Relaxed point defects in Ca2GeO4 (Pbam)

Each is one defect in a periodic cell, named by the atoms that it adds and removes. Nearby atoms may have rearranged, and its site needn't be the most stable one. Unless it was free, the lattice is the bulk crystal's, which may come from another functional.

Ge in place of one O atom (Ca24Ge13O47, charge +2), loosely relaxed in r2SCAN:
84
Lattice="5.6741 -9.3127 0 5.6741 9.3127 0 5.6741 0 9.3705" pbc="T T T"
O 7.345 -4.078 0.002
Ca 8.102 -1.685 0.001
Ca 3.311 1.789 0.019
Ca 6.103 3.035 0.01
O 4.049 4.193 0.005
O 7.28 5.171 0.021
Ca 6.075 -5.963 0.134
O 4.004 -5.05 0.068
Ca 8.882 1.761 0.113
O 10.124 -0.346 0.384
Ge 5.677 0.016 1.447
O 6.382 -1.691 1.522
O 4.982 1.723 1.541
O 7.8 -6.334 1.579
Ge 8.549 -4.644 1.596
O 9.275 -2.95 1.572
O 3.512 -2.914 1.576
O 7.782 2.997 1.604
Ge 8.49 4.694 1.583
O 6.404 7.737 1.588
O 10.679 1.728 1.692
Ge 11.186 -0.033 2.034
O 4.46 -0.462 2.985
O 6.911 0.469 2.973
O 9.74 -5.155 3.111
O 7.324 -4.189 3.125
Ca 5.239 -3.007 3.063
Ca 10.961 -3.014 3.142
Ca 8.069 -1.748 3.089
Ca 3.274 1.683 3.117
Ca 6.09 3.001 3.123
O 9.722 4.179 3.134
O 7.298 5.147 3.141
Ca 6.128 -6.321 3.214
Ca 8.913 1.728 3.2
Ca 8.101 7.65 3.166
O 12.527 0.474 3.283
O 10.04 -0.495 3.365
Ge 5.706 -0.011 4.342
O 6.348 -1.736 4.601
O 7.867 -6.411 4.707
Ge 8.557 -4.709 4.692
O 9.291 -3.027 4.655
O 12.051 -1.7 4.729
O 5.011 1.665 4.655
O 7.783 2.967 4.711
Ge 8.504 4.648 4.675
O 9.225 6.324 4.671
O 10.649 1.696 4.756
Ge 11.371 0.004 4.893
O 4.384 -0.534 5.934
O 7.012 0.359 5.897
Ca 8.208 -1.786 6.115
Ca 10.953 6.085 6.123
O 7.363 -4.251 6.189
Ca 9.008 -7.615 6.296
O 9.768 -5.169 6.269
Ca 10.974 -3.027 6.267
Ca 13.758 -1.746 6.252
O 10.161 -0.468 6.332
O 12.597 0.484 6.319
Ca 8.962 1.715 6.284
Ca 11.83 2.923 6.285
Ca 6.115 2.989 6.277
O 9.72 4.121 6.278
O 7.331 5.132 6.278
Ge 5.801 -0.442 7.026
O 6.483 -2.013 7.598
Ge 8.536 -4.665 7.807
O 9.24 -2.974 7.782
O 12.071 -1.692 7.822
Ge 11.359 0.01 7.843
O 10.657 1.716 7.836
O 13.502 2.964 7.848
Ge 8.534 4.672 7.814
O 9.296 6.372 7.784
O 7.762 2.973 7.868
O 10.644 -7.333 8.056
Ge 5.929 0.665 8.973
Ca 8.087 -1.781 9.341
O 10.098 -0.463 9.349
O 12.558 0.481 9.346
Ca 10.904 -2.889 9.362
Ca 10.934 6.342 9.365

Ge in place of one O atom (Ca24Ge13O47, charge +4), loosely relaxed in r2SCAN:
84
Lattice="5.6741 -9.3127 0 5.6741 9.3127 0 5.6741 0 9.3705" pbc="T T T"
Ca 7.947 -1.82 0.012
O 4.436 -0.416 0.033
O 6.865 0.474 0.009
Ca 8.916 1.654 0.047
Ca 5.241 6.278 0.049
Ca 6.062 -6.143 0.06
Ca 3.489 1.855 0.054
O 7.795 -6.362 1.544
Ge 5.682 0.013 1.486
O 10.776 1.6 1.506
Ge 8.514 4.682 1.544
O 6.367 7.836 1.481
Ge 8.525 -4.67 1.624
O 9.234 -2.992 1.565
O 3.515 -2.928 1.556
O 6.332 -1.708 1.572
O 5.049 1.746 1.586
O 7.857 2.97 1.563
Ge 11.33 0.022 2.103
O 6.946 0.484 3.029
O 9.734 -5.138 3.121
O 7.306 -4.179 3.114
Ca 5.24 -2.972 3.099
Ca 10.914 -2.977 3.149
Ca 8.064 -1.709 3.099
O 4.477 -0.436 3.067
Ca 3.314 1.714 3.126
Ca 8.946 1.71 3.142
Ca 6.132 3.025 3.083
O 9.746 4.189 3.1
O 7.296 5.172 3.097
Ca 6.143 -6.285 3.158
Ca 8.117 7.649 3.153
O 10.051 -0.473 3.266
O 12.643 0.488 3.284
Ge 5.753 0.045 4.401
Ge 8.522 4.676 4.594
O 7.844 -6.343 4.688
Ge 8.524 -4.647 4.702
O 9.214 -2.958 4.686
O 12.014 -1.687 4.688
O 6.341 -1.633 4.698
O 5.029 1.672 4.692
O 10.747 1.713 4.662
O 7.823 3.011 4.654
O 9.22 6.339 4.683
Ge 11.393 0.017 4.95
O 7.174 0.581 6.007
Ca 6.113 3.085 6.143
Ca 8.944 -7.615 6.203
Ca 8.096 -1.646 6.202
O 4.164 -0.509 6.158
Ca 9.142 1.85 6.16
Ca 10.936 6.246 6.181
O 9.753 -5.139 6.269
O 7.312 -4.181 6.252
Ca 10.885 -2.981 6.273
Ca 13.648 -1.789 6.256
O 10.147 -0.419 6.314
O 12.591 0.48 6.33
Ca 11.862 3.01 6.28
O 9.716 4.163 6.316
O 7.316 5.114 6.333
O 10.955 -7.945 7.844
Ge 8.527 -4.645 7.798
O 9.175 -2.93 7.798
O 11.976 -1.699 7.822
O 6.25 -1.593 7.799
Ge 7.118 0.857 7.815
O 10.716 1.749 7.817
O 7.673 2.744 7.807
O 13.57 2.94 7.818
Ge 8.552 4.719 7.795
O 9.3 6.414 7.799
Ge 10.526 8.829 7.774
Ge 11.35 0.023 7.883
O 12.989 -4.203 9.279
Ca 8.1 -1.693 9.347
O 15.405 -0.531 9.321
O 9.707 4.164 9.293
O 9.729 -5.11 9.362
Ca 10.869 -2.957 9.365
Ca 11.861 3.016 9.36
O 12.973 5.153 9.363

Ge in place of one O atom (Ca24Ge13O47, charge +6), loosely relaxed in r2SCAN:
84
Lattice="5.6741 -9.3127 0 5.6741 9.3127 0 5.6741 0 9.3705" pbc="T T T"
O 4.405 -0.41 0.005
Ca 8.928 1.679 0.019
Ca 6.101 -6.194 0.065
O 7.42 -4.181 0.095
Ca 7.927 -1.759 0.125
Ca 3.467 1.802 0.065
O 4.058 4.198 0.08
O 9.791 -0.5 0.231
Ca 5.344 6.176 0.267
Ge 8.551 4.662 1.275
Ge 5.672 0.024 1.422
O 3.545 -2.97 1.522
O 10.783 1.626 1.507
O 7.862 2.994 1.526
O 6.434 7.857 1.469
O 7.817 -6.378 1.566
O 9.252 -2.97 1.63
O 6.295 -1.704 1.569
O 5.041 1.745 1.577
Ge 8.529 -4.665 1.691
Ge 11.297 0.015 2.053
O 6.953 0.479 2.935
O 9.806 4.158 2.928
O 7.231 5.201 2.902
O 4.467 -0.427 3.041
O 7.308 -4.18 3.148
Ca 5.266 -2.977 3.06
Ca 8.069 -1.7 3.113
Ca 3.312 1.713 3.145
Ca 8.947 1.683 3.141
Ca 6.105 3.006 3.051
Ca 8.121 7.705 3.132
Ca 6.174 -6.334 3.164
O 9.748 -5.137 3.163
Ca 10.892 -2.94 3.205
O 10.075 -0.472 3.284
O 12.589 0.493 3.294
Ge 8.516 4.691 4.092
Ge 5.789 0.044 4.297
O 7.853 -6.343 4.703
Ge 8.529 -4.649 4.673
O 9.213 -2.948 4.686
O 6.29 -1.652 4.69
O 12.039 -1.694 4.693
O 5.079 1.653 4.728
O 10.691 1.739 4.685
O 7.839 3.176 4.687
O 9.167 6.22 4.679
Ge 11.378 0.033 4.911
O 7.26 0.534 5.693
Ca 10.929 6.168 6.132
Ca 8.941 -7.682 6.19
O 9.751 -5.084 6.217
O 7.313 -4.152 6.232
Ca 8.137 -1.681 6.154
Ca 9.129 1.943 6.23
Ca 6.104 3.306 6.162
Ca 10.874 -2.905 6.302
Ca 13.609 -1.867 6.256
O 10.149 -0.438 6.309
O 12.579 0.464 6.306
Ca 11.873 2.99 6.287
O 9.817 8.703 6.262
O 9.845 4.201 6.774
O 12.923 -4.179 6.875
Ge 6.577 0.737 7.287
Ge 8.536 -4.648 7.682
O 10.676 -7.946 7.783
O 9.179 -2.926 7.781
Ge 11.366 0.028 7.834
O 10.707 1.728 7.821
O 13.581 2.947 7.779
O 12.022 -1.677 7.854
O 6.42 -0.992 7.901
O 7.515 2.091 7.914
O 9.559 6.688 7.947
Ge 10.226 8.526 7.948
Ge 8.675 4.869 7.999
O 9.772 -5.124 9.26
Ca 10.932 -3.002 9.321
Ca 11.853 2.981 9.313
O 13.003 5.155 9.256
Ca 8.195 -1.708 9.364
O 12.551 0.477 9.354

Ge in place of one O atom (Ca24Ge13O47, charge -2), loosely relaxed in r2SCAN:
84
Lattice="5.6741 -9.3127 0 5.6741 9.3127 0 5.6741 0 9.3705" pbc="T T T"
Ca 5.206 -2.932 0.024
Ca 7.971 -1.861 0.012
O 4.48 -0.448 0.029
Ca 8.895 1.635 0.04
Ca 6.161 3.024 0.035
O 7.314 5.144 0.003
Ca 6.031 -6.234 0.058
Ca 3.417 1.96 0.053
Ca 5.167 6.309 0.056
O 7.079 -4.159 0.462
O 4.28 4.19 0.559
Ge 5.678 0.018 1.516
Ge 8.514 4.676 1.514
O 7.795 -6.377 1.647
O 3.542 -2.924 1.556
O 6.371 -1.669 1.593
O 5.012 1.717 1.599
O 10.624 1.766 1.609
O 7.819 2.968 1.572
O 6.362 7.558 1.598
Ge 8.487 -4.623 1.659
O 9.173 -2.89 1.663
Ge 11.727 0.165 1.696
O 6.921 0.49 3.02
O 9.727 4.223 3.029
O 7.308 5.155 3.049
Ca 5.284 -2.976 3.081
Ca 10.92 -2.946 3.146
O 4.484 -0.442 3.105
Ca 8.968 1.667 3.132
Ca 6.095 3.049 3.095
Ca 8.104 7.659 3.119
Ca 6.107 -6.259 3.168
Ca 8.13 -1.601 3.158
O 10.225 -0.423 3.212
Ca 3.301 1.711 3.16
O 9.735 -5.105 3.311
O 7.312 -4.169 3.276
O 12.685 0.486 3.375
Ge 5.767 0.029 4.528
Ge 8.519 4.694 4.523
O 6.364 -1.707 4.638
O 7.811 2.995 4.627
O 9.206 6.405 4.611
O 7.814 -6.344 4.719
Ge 8.529 -4.629 4.727
O 9.232 -2.903 4.727
O 12.077 -1.711 4.716
Ge 11.362 -0.001 4.748
O 5.016 1.706 4.676
O 10.713 1.738 4.691
O 7.198 0.471 5.773
O 9.835 4.212 5.921
O 7.277 5.141 6.041
O 4.398 -0.466 6.121
Ca 8.895 -7.62 6.215
Ca 10.922 -2.961 6.249
Ca 8.066 -1.728 6.249
Ca 13.743 -1.664 6.244
Ca 9.069 1.798 6.17
Ca 6.062 2.977 6.218
Ca 10.925 6.319 6.163
O 9.738 -5.101 6.286
O 7.327 -4.174 6.26
O 10.182 -0.439 6.26
O 12.571 0.476 6.328
Ca 11.828 3.011 6.253
Ge 8.574 4.655 7.499
O 9.226 6.356 7.729
O 10.399 -7.521 7.797
Ge 8.528 -4.652 7.812
O 9.224 -2.947 7.811
O 6.264 -1.91 7.798
O 12.022 -1.717 7.807
Ge 5.162 -0.128 7.786
Ge 11.338 0.025 7.832
Ge 7.331 0.45 7.819
O 10.674 1.78 7.816
O 13.466 2.981 7.82
O 7.457 2.293 7.853
O 15.389 -0.543 9.102
O 9.706 -5.086 9.359
Ca 8.027 -1.769 9.366
O 12.524 0.479 9.356

Ge in place of one O atom (Ca24Ge13O47, charge -4), loosely relaxed in r2SCAN:
84
Lattice="5.6741 -9.3127 0 5.6741 9.3127 0 5.6741 0 9.3705" pbc="T T T"
Ca 5.255 -2.944 0.014
Ca 8.031 -1.845 0.022
O 4.544 -0.567 0.008
O 6.853 0.498 0
Ca 6.236 2.958 0.042
Ca 6.043 -6.176 0.075
Ca 5.244 6.266 0.068
O 7.177 -4.136 0.454
O 4.432 4.258 0.728
Ge 5.661 -0.008 1.483
Ge 11.32 0.07 1.543
Ge 8.546 4.649 1.52
O 3.576 -2.962 1.562
O 6.385 -1.704 1.577
O 4.952 1.686 1.552
O 10.604 1.969 1.62
O 7.847 2.953 1.577
O 6.491 7.426 1.579
O 7.821 -6.304 1.687
Ge 8.524 -4.57 1.747
O 9.213 -2.828 1.679
O 6.878 0.484 2.908
O 4.457 -0.476 3.05
Ca 6.042 3.066 3.046
O 9.736 4.241 3.048
Ca 5.265 -2.966 3.08
Ca 3.22 1.614 3.079
O 7.302 5.149 3.071
Ca 8.061 7.667 3.114
Ca 6.092 -6.295 3.19
Ca 10.909 -2.878 3.184
Ca 8.078 -1.628 3.202
O 12.484 0.459 3.184
Ca 8.939 1.618 3.178
O 9.731 -5.033 3.345
O 7.31 -4.151 3.295
O 9.931 -0.493 3.667
Ge 5.76 0.044 4.477
Ge 8.532 4.687 4.509
O 6.358 -1.735 4.607
O 4.96 1.744 4.558
O 7.822 3.001 4.611
O 9.181 6.415 4.637
O 7.828 -6.366 4.71
Ge 8.528 -4.63 4.774
O 9.197 -2.91 4.805
O 12.121 -1.685 4.766
Ge 11.312 -0.004 4.789
O 10.679 1.745 4.752
O 7.158 0.522 5.574
O 4.539 -0.411 5.925
O 9.873 4.227 5.883
O 7.313 5.075 6.138
Ca 10.972 6.306 6.138
Ca 8.934 -7.637 6.214
Ca 6.112 2.88 6.182
O 9.754 -5.122 6.281
O 7.31 -4.226 6.296
Ca 10.948 -2.969 6.26
Ca 13.854 -1.566 6.339
Ca 8.04 -1.536 6.296
O 12.571 0.498 6.279
Ca 8.96 1.61 6.259
Ca 11.823 2.956 6.264
O 10.199 -0.461 6.405
Ge 8.685 4.603 7.438
Ge 5.26 -0.086 7.639
O 10.487 -7.445 7.726
O 9.301 6.291 7.739
Ge 8.551 -4.674 7.791
O 9.241 -2.965 7.782
O 6.225 -1.883 7.784
O 12.093 -1.74 7.81
O 10.695 1.763 7.832
O 13.506 2.943 7.818
Ge 11.348 -0.008 7.879
O 7.448 2.269 7.917
O 14.979 -0.414 8.324
Ge 7.263 0.523 8.605
O 9.721 -5.073 9.344
O 13.017 5.101 9.343
Ca 8.079 -1.876 9.368
Ca 14.644 1.608 9.362
Ca 9.149 2.347 9.369

Ge in place of one O atom (Ca24Ge13O47, charge +3, atomic moments summing to 0.7 μB), loosely relaxed in r2SCAN:
84
Lattice="5.6741 -9.3127 0 5.6741 9.3127 0 5.6741 0 9.3705" pbc="T T T"
Ca 6.092 -6.165 0.031
Ca 7.989 -1.752 0.039
Ca 2.467 -1.74 0.004
O 4.444 -0.429 0.015
O 6.89 0.477 0.009
Ca 8.938 1.685 0.051
Ca 5.274 6.28 0.072
O 9.968 -0.533 0.365
O 7.806 -6.355 1.529
Ge 5.68 0.023 1.515
O 10.763 1.66 1.525
O 6.437 7.759 1.518
Ge 8.531 -4.659 1.597
O 9.257 -2.985 1.577
O 3.546 -2.942 1.561
O 6.345 -1.701 1.564
O 5.011 1.747 1.561
O 7.848 2.972 1.56
Ge 8.533 4.672 1.574
Ge 11.191 -0.053 1.924
Ca 6.134 -6.328 3.144
O 9.738 -5.145 3.121
O 7.315 -4.189 3.11
Ca 5.257 -2.983 3.099
Ca 8.071 -1.694 3.092
O 4.469 -0.44 3.058
O 6.899 0.48 3.062
Ca 3.287 1.693 3.11
Ca 6.121 2.994 3.099
O 9.747 4.185 3.105
O 7.313 5.158 3.1
Ca 10.944 -2.998 3.152
O 12.537 0.475 3.211
Ca 8.937 1.713 3.159
Ca 8.114 7.669 3.156
O 10.059 -0.471 3.282
Ge 5.682 0.007 4.504
Ge 8.532 4.683 4.64
O 7.839 -6.348 4.689
Ge 8.536 -4.656 4.668
O 9.237 -2.968 4.675
O 6.389 -1.678 4.669
O 12.026 -1.694 4.686
O 5.013 1.704 4.681
O 10.693 1.735 4.689
O 7.822 3.014 4.679
O 9.241 6.349 4.676
Ge 11.377 0.028 4.839
O 4.326 -0.52 5.958
O 7.119 0.547 5.994
Ca 8.952 -7.614 6.205
Ca 8.137 -1.681 6.168
Ca 13.672 -1.745 6.225
Ca 9.078 1.816 6.222
Ca 6.12 3.062 6.172
Ca 10.954 6.29 6.178
O 9.757 -5.132 6.27
O 7.323 -4.167 6.258
Ca 10.917 -2.971 6.266
O 10.157 -0.431 6.293
O 12.589 0.479 6.273
Ca 11.84 3.006 6.266
O 9.738 4.211 6.305
O 7.336 5.17 6.304
Ge 8.54 -4.65 7.794
O 9.194 -2.929 7.79
O 12.024 -1.692 7.819
O 6.167 -1.341 7.839
Ge 11.367 0.022 7.845
Ge 6.93 0.54 7.792
O 10.718 1.744 7.81
O 7.737 2.94 7.804
O 13.561 2.944 7.815
Ge 8.535 4.689 7.8
O 9.341 6.481 7.816
Ge 10.175 8.794 7.832
O 10.894 -7.987 7.86
O 13.012 -4.144 9.326
O 9.734 4.199 9.307
O 9.745 -5.109 9.352
Ca 10.908 -2.948 9.359
Ca 9.097 1.824 9.362
Ca 11.846 3.003 9.361
O 12.989 5.16 9.353

Ge in place of one O atom (Ca24Ge13O47, charge +1, atomic moments summing to 0.7 μB), loosely relaxed in r2SCAN:
84
Lattice="5.6741 -9.3127 0 5.6741 9.3127 0 5.6741 0 9.3705" pbc="T T T"
O 4.008 -5.034 0.042
Ca 8.056 -1.731 0.002
Ca 3.365 1.842 0.005
Ca 6.149 3.014 0.001
O 4.068 4.188 0.008
O 7.277 5.157 0.004
Ca 5.225 6.356 0.004
Ca 8.95 1.66 0.099
Ca 6.057 -5.93 0.157
O 9.746 -0.452 0.653
Ge 5.671 0.017 1.433
O 6.354 -1.694 1.531
O 7.804 -6.34 1.581
Ge 8.558 -4.67 1.616
O 9.257 -3.003 1.592
O 3.504 -2.92 1.561
O 4.993 1.726 1.553
O 7.804 2.98 1.582
Ge 8.489 4.683 1.567
O 6.378 7.695 1.558
O 10.643 1.8 1.697
Ge 11.1 -0.032 1.867
Ca 8.101 -1.697 3.047
O 4.456 -0.462 3.029
O 6.908 0.474 2.98
O 9.744 -5.177 3.133
O 7.315 -4.21 3.142
Ca 5.236 -2.999 3.067
Ca 10.959 -3.001 3.137
Ca 3.261 1.656 3.12
Ca 6.1 2.989 3.122
O 9.722 4.195 3.14
O 7.292 5.134 3.125
Ca 8.075 7.665 3.135
Ca 6.126 -6.342 3.218
O 12.505 0.472 3.23
Ca 8.921 1.718 3.186
O 10.087 -0.474 3.385
Ge 5.732 -0.004 4.369
O 6.35 -1.736 4.595
O 7.878 -6.421 4.716
Ge 8.549 -4.709 4.689
O 9.276 -3.021 4.651
O 12.065 -1.71 4.721
O 4.998 1.66 4.668
O 7.788 2.967 4.708
Ge 8.502 4.657 4.66
O 9.213 6.346 4.66
Ge 11.37 0.009 4.808
O 10.646 1.717 4.762
O 6.966 0.356 5.906
Ca 8.19 -1.772 6.113
O 4.386 -0.512 6.105
Ca 10.943 6.11 6.121
O 7.36 -4.26 6.191
Ca 10.966 -3.016 6.248
Ca 13.755 -1.725 6.249
O 7.325 5.139 6.245
Ca 9.022 -7.626 6.308
O 9.779 -5.169 6.276
O 10.16 -0.462 6.305
O 12.595 0.483 6.292
Ca 8.952 1.701 6.287
Ca 11.836 2.925 6.279
Ca 6.126 2.996 6.281
O 9.728 4.133 6.27
Ge 5.82 -0.403 7.169
O 6.464 -2.032 7.603
Ge 8.54 -4.67 7.804
O 9.229 -2.969 7.771
O 12.044 -1.696 7.798
Ge 11.355 0.014 7.806
O 10.668 1.727 7.814
O 13.535 2.945 7.843
Ge 8.538 4.682 7.802
O 9.282 6.369 7.776
O 7.776 3.007 7.858
O 10.791 -7.384 8.08
Ge 6.356 0.766 8.989
Ca 10.885 -2.876 9.349
Ca 8.075 -1.774 9.329
O 12.523 0.48 9.322
O 13.005 -4.077 9.361
O 10.089 -0.458 9.358

Ge in place of one O atom (Ca24Ge13O47, charge +5, atomic moments summing to 0.7 μB), loosely relaxed in r2SCAN:
84
Lattice="5.6741 -9.3127 0 5.6741 9.3127 0 5.6741 0 9.3705" pbc="T T T"
O 4.406 -0.414 0.026
O 6.872 0.48 0.004
Ca 8.93 1.661 0.02
Ca 6.098 -6.141 0.086
O 7.39 -4.171 0.092
Ca 7.926 -1.765 0.091
O 9.773 -0.526 0.124
Ca 3.446 1.819 0.053
O 4.041 4.211 0.066
Ca 5.306 6.278 0.153
Ge 8.533 4.673 1.281
O 3.532 -2.956 1.521
Ge 5.668 0.026 1.456
O 10.781 1.617 1.5
O 7.863 2.992 1.524
O 6.431 7.868 1.468
O 7.814 -6.372 1.571
O 9.256 -2.954 1.614
O 6.307 -1.695 1.58
O 5.036 1.752 1.576
Ge 8.535 -4.652 1.651
Ge 11.315 0.025 2.072
O 9.81 4.165 2.932
O 7.248 5.2 2.919
O 6.951 0.496 2.998
O 9.745 -5.136 3.148
O 7.313 -4.177 3.142
Ca 5.269 -2.966 3.075
Ca 8.07 -1.692 3.109
O 4.482 -0.425 3.066
Ca 3.314 1.711 3.137
Ca 8.949 1.682 3.135
Ca 6.108 3.011 3.059
Ca 8.131 7.713 3.138
Ca 6.176 -6.324 3.164
Ca 10.898 -2.948 3.172
O 10.064 -0.467 3.267
O 12.605 0.502 3.298
Ge 8.53 4.687 4.12
Ge 5.785 0.054 4.379
O 7.856 -6.35 4.698
Ge 8.536 -4.652 4.663
O 9.222 -2.954 4.684
O 12.024 -1.687 4.681
O 6.309 -1.649 4.696
O 5.057 1.674 4.711
O 10.698 1.736 4.678
O 7.854 3.154 4.668
O 9.18 6.224 4.682
Ge 11.378 0.033 4.937
O 7.206 0.558 5.865
Ca 8.953 -7.661 6.193
O 9.762 -5.121 6.227
O 7.326 -4.176 6.221
Ca 8.128 -1.666 6.162
Ca 9.125 1.947 6.224
Ca 6.129 3.168 6.176
Ca 10.944 6.196 6.183
O 9.752 8.725 6.167
Ca 10.885 -2.962 6.291
Ca 13.589 -1.882 6.256
O 10.142 -0.427 6.311
O 12.578 0.477 6.322
Ca 11.871 2.987 6.292
O 9.854 4.186 6.732
O 12.884 -4.204 6.808
Ge 6.903 0.695 7.628
Ge 8.542 -4.653 7.68
O 10.833 -8.09 7.806
O 9.186 -2.935 7.774
O 11.993 -1.675 7.846
O 6.281 -1.379 7.809
O 10.7 1.731 7.831
O 13.585 2.94 7.792
Ge 10.287 8.646 7.831
Ge 11.351 0.031 7.858
O 7.545 2.42 7.88
Ge 8.643 4.867 7.945
O 9.414 6.621 7.888
O 9.76 -5.114 9.267
Ca 10.918 -2.974 9.33
Ca 8.159 -1.707 9.331
Ca 11.839 3.01 9.319
O 12.985 5.159 9.269

Ge in place of one O atom (Ca24Ge13O47, charge -1, atomic moments summing to 0.7 μB), loosely relaxed in r2SCAN:
84
Lattice="5.6741 -9.3127 0 5.6741 9.3127 0 5.6741 0 9.3705" pbc="T T T"
Ca 6.038 -6.217 0.043
Ca 5.218 -2.935 0.023
Ca 7.983 -1.846 0.015
O 4.475 -0.444 0.034
Ca 8.884 1.642 0.029
Ca 3.442 1.999 0.037
Ca 6.169 3.031 0.033
O 7.316 5.153 0.004
Ca 5.174 6.305 0.041
O 7.092 -4.156 0.461
O 4.287 4.193 0.555
Ge 5.675 0.016 1.525
Ge 8.516 4.68 1.509
O 7.791 -6.393 1.629
O 3.544 -2.921 1.552
O 6.369 -1.668 1.592
O 5.018 1.715 1.597
O 10.648 1.726 1.585
O 7.823 2.967 1.569
O 6.369 7.633 1.567
Ge 8.494 -4.629 1.655
O 9.189 -2.895 1.659
Ge 11.46 0.068 1.88
O 6.922 0.487 3.036
O 9.728 4.211 3.021
O 7.306 5.165 3.037
Ca 5.28 -2.985 3.078
Ca 10.921 -2.981 3.14
O 4.477 -0.438 3.112
Ca 8.936 1.694 3.136
Ca 6.09 3.047 3.092
Ca 8.118 7.665 3.108
Ca 6.119 -6.26 3.159
Ca 8.104 -1.632 3.151
O 10.175 -0.434 3.188
Ca 3.302 1.712 3.153
O 9.734 -5.116 3.301
O 7.315 -4.172 3.268
O 12.646 0.487 3.312
Ge 5.761 0.026 4.533
Ge 8.519 4.699 4.519
O 6.359 -1.704 4.643
O 7.804 3.001 4.626
O 9.209 6.408 4.603
O 7.812 -6.352 4.712
Ge 8.533 -4.635 4.721
O 9.247 -2.911 4.714
O 12.067 -1.694 4.692
O 5.018 1.699 4.681
O 10.712 1.721 4.674
Ge 11.393 0.014 4.823
O 7.197 0.468 5.807
O 9.835 4.215 5.913
O 7.282 5.152 6.034
Ca 8.907 -7.617 6.217
Ca 10.929 -2.964 6.246
Ca 8.075 -1.742 6.234
Ca 13.745 -1.677 6.235
O 4.393 -0.469 6.161
Ca 9.075 1.822 6.169
Ca 6.065 2.98 6.218
Ca 11.833 3.026 6.247
Ca 10.925 6.326 6.164
O 9.74 -5.109 6.28
O 7.335 -4.17 6.252
O 10.187 -0.435 6.266
O 12.58 0.475 6.308
Ge 8.573 4.67 7.499
O 9.232 6.371 7.735
O 10.403 -7.533 7.808
Ge 8.536 -4.654 7.803
O 9.237 -2.953 7.802
O 6.276 -1.885 7.793
O 12.028 -1.708 7.804
Ge 5.162 -0.13 7.822
Ge 7.345 0.457 7.792
O 10.693 1.778 7.805
O 13.468 2.984 7.815
Ge 11.332 0.022 7.863
O 7.465 2.299 7.853
O 15.452 -0.544 9.203
Ca 8.054 -1.784 9.343
O 9.706 -5.091 9.36
O 12.531 0.475 9.355

Ge in place of one O atom (Ca24Ge13O47, charge -3, atomic moments summing to 0.7 μB), loosely relaxed in r2SCAN:
84
Lattice="5.6741 -9.3127 0 5.6741 9.3127 0 5.6741 0 9.3705" pbc="T T T"
Ca 5.242 -2.948 0.008
Ca 7.981 -1.856 0.004
Ca 8.94 1.603 -0.001
Ca 6.225 3.001 0.031
Ca 5.184 6.349 0.048
Ca 6.015 -6.195 0.088
O 7.149 -4.147 0.43
O 4.412 4.293 0.715
Ge 5.662 -0.003 1.475
O 4.967 1.697 1.525
Ge 8.527 4.654 1.515
O 3.566 -2.957 1.558
O 6.373 -1.699 1.581
O 10.571 1.865 1.643
O 7.826 2.954 1.566
O 6.435 7.506 1.59
O 7.796 -6.305 1.671
Ge 8.5 -4.558 1.729
O 9.178 -2.819 1.678
Ge 11.485 0.103 1.707
O 6.878 0.491 2.907
Ca 6.042 3.06 3.048
O 9.723 4.227 3.035
Ca 5.271 -2.973 3.077
Ca 10.908 -2.934 3.148
O 4.464 -0.461 3.069
Ca 3.256 1.665 3.083
O 7.302 5.147 3.053
Ca 8.091 7.66 3.106
Ca 6.083 -6.274 3.194
Ca 8.088 -1.595 3.188
Ca 8.912 1.655 3.176
O 9.715 -5.05 3.338
O 7.301 -4.147 3.285
O 10.139 -0.451 3.324
O 12.598 0.485 3.282
Ge 5.767 0.037 4.492
Ge 8.522 4.687 4.509
O 6.344 -1.731 4.613
O 4.962 1.717 4.589
O 7.795 3.007 4.624
O 9.186 6.411 4.622
O 7.805 -6.349 4.71
O 12.092 -1.706 4.723
O 10.663 1.719 4.732
Ge 8.518 -4.618 4.758
O 9.198 -2.882 4.769
Ge 11.343 -0.005 4.774
O 7.184 0.5 5.571
O 9.853 4.222 5.876
O 4.49 -0.444 6.074
O 7.303 5.091 6.109
Ca 10.96 6.317 6.144
Ca 8.918 -7.628 6.195
Ca 10.921 -2.974 6.24
Ca 8.958 1.638 6.249
Ca 6.089 2.867 6.204
O 9.746 -5.118 6.274
O 7.316 -4.21 6.277
Ca 8.037 -1.571 6.297
Ca 13.792 -1.625 6.267
O 10.189 -0.46 6.31
O 12.571 0.476 6.288
Ca 11.807 2.969 6.252
Ge 8.647 4.627 7.435
O 10.452 -7.527 7.747
Ge 5.298 -0.127 7.739
O 9.251 6.316 7.709
Ge 8.539 -4.672 7.787
O 9.242 -2.969 7.784
O 6.272 -1.905 7.775
O 12.062 -1.74 7.777
O 10.684 1.76 7.821
O 13.487 2.951 7.808
Ge 11.34 -0.004 7.852
O 7.446 2.293 7.917
Ge 7.314 0.539 8.59
O 15.308 -0.55 8.864
O 9.708 -5.09 9.347
O 12.538 0.476 9.336
O 13.006 5.119 9.35
Ca 8.077 -1.885 9.361
O 10.23 -0.569 9.358
Ca 9.16 2.38 9.368
